Relaxed crystal structures

NaEuCu2F8 (I422), relaxed in r2SCAN:
{"group": "I422", "cell": {"a": 5.396, "c": 10.356}, "sites": [["Na", "2a", 0, 0, 0], ["Eu", "2b", 0, 0, 0.5], ["Cu", "4d", 0, 0.5, 0.25], ["F", "16k", 0.1728, 0.3157, 0.6236]]}

NaCuSiF6 (P-31c), relaxed in r2SCAN:
{"group": "P-31c", "cell": {"a": 5.306, "c": 8.93}, "sites": [["Na", "2b", 0, 0, 0], ["Cu", "2c", "1/3", "2/3", 0.25], ["Si", "2d", "2/3", "1/3", 0.25], ["F", "12i", 0.4032, 0.0724, 0.1411]]}

Na2CuMgF6 (P21/c), relaxed in r2SCAN:
{"group": "P2_1/n", "cell": {"a": 5.399, "b": 5.608, "c": 7.46, "beta": 89.26}, "sites": [["Cu", "2a", 0, 0, 0], ["Mg", "2d", 0, 0, 0.5], ["Na", "4e", 0.4845, 0.059, 0.2468], ["F", "4e", 0.9008, 0.9669, 0.2429], ["F", "4e", 0.2036, 0.309, 0.0535], ["F", "4e", 0.3123, 0.7941, 0.0501]]}

Na2CuMnF6 (P21/c), relaxed in r2SCAN:
{"group": "P2_1/n", "cell": {"a": 5.345, "b": 5.541, "c": 8.143, "beta": 92.03}, "sites": [["Cu", "2a", 0, 0, 0], ["Mn", "2d", 0, 0, 0.5], ["Na", "4e", 0.4758, 0.0581, 0.2574], ["F", "4e", 0.879, 0.9477, 0.2668], ["F", "4e", 0.1931, 0.2878, 0.0557], ["F", "4e", 0.2886, 0.7991, 0.0683]]}

NaCuVF6 (P42nm), relaxed in r2SCAN:
{"group": "P4_2nm", "cell": {"a": 4.756, "c": 9.594}, "sites": [["V", "2a", 0, 0, 0], ["Cu", "2a", 0, 0, 0.3376], ["Na", "2a", 0, 0, 0.668], ["F", "4c", 0.1808, 0.1808, 0.1517], ["F", "4c", 0.2189, 0.2189, 0.4933], ["F", "4c", 0.2084, 0.2084, 0.8525]]}

NaCuVF6 (Pc), relaxed in r2SCAN:
{"group": "Pn", "cell": {"a": 5.247, "b": 3.81, "c": 11.724, "beta": 92.14}, "sites": [["V", "2a", 0, 0.0334, 0], ["Cu", "2a", 0.0246, 0.0202, 0.2831], ["Na", "2a", 0.0049, 0.4663, 0.6768], ["F", "2a", 0.2911, 0.0238, 0.0986], ["F", "2a", 0.8117, 1.0328, 0.1427], ["F", "2a", 0.166, -0.0076, 0.4346], ["F", "2a", 0.5046, 0.4692, 0.5014], ["F", "2a", 0.1301, 0.0409, 0.8523], ["F", "2a", 0.5927, 0.4822, 0.7656]]}

NaCuVF6 (Pc), relaxed in r2SCAN:
{"group": "Pn", "cell": {"a": 4.782, "b": 4.716, "c": 9.62, "beta": 92.3}, "sites": [["V", "2a", 0, 0.2742, 0], ["Cu", "2a", 0.0023, 0.2534, 0.3387], ["Na", "2a", 0.013, 0.224, 0.6692], ["F", "2a", 0.1635, 0.4925, 0.1403], ["F", "2a", 0.8471, 0.0833, 0.1641], ["F", "2a", 0.183, 0.4735, 0.4892], ["F", "2a", 0.7885, -0.0118, 0.4985], ["F", "2a", 0.1757, 0.4851, 0.8481], ["F", "2a", 0.8006, 0.045, 0.8577]]}
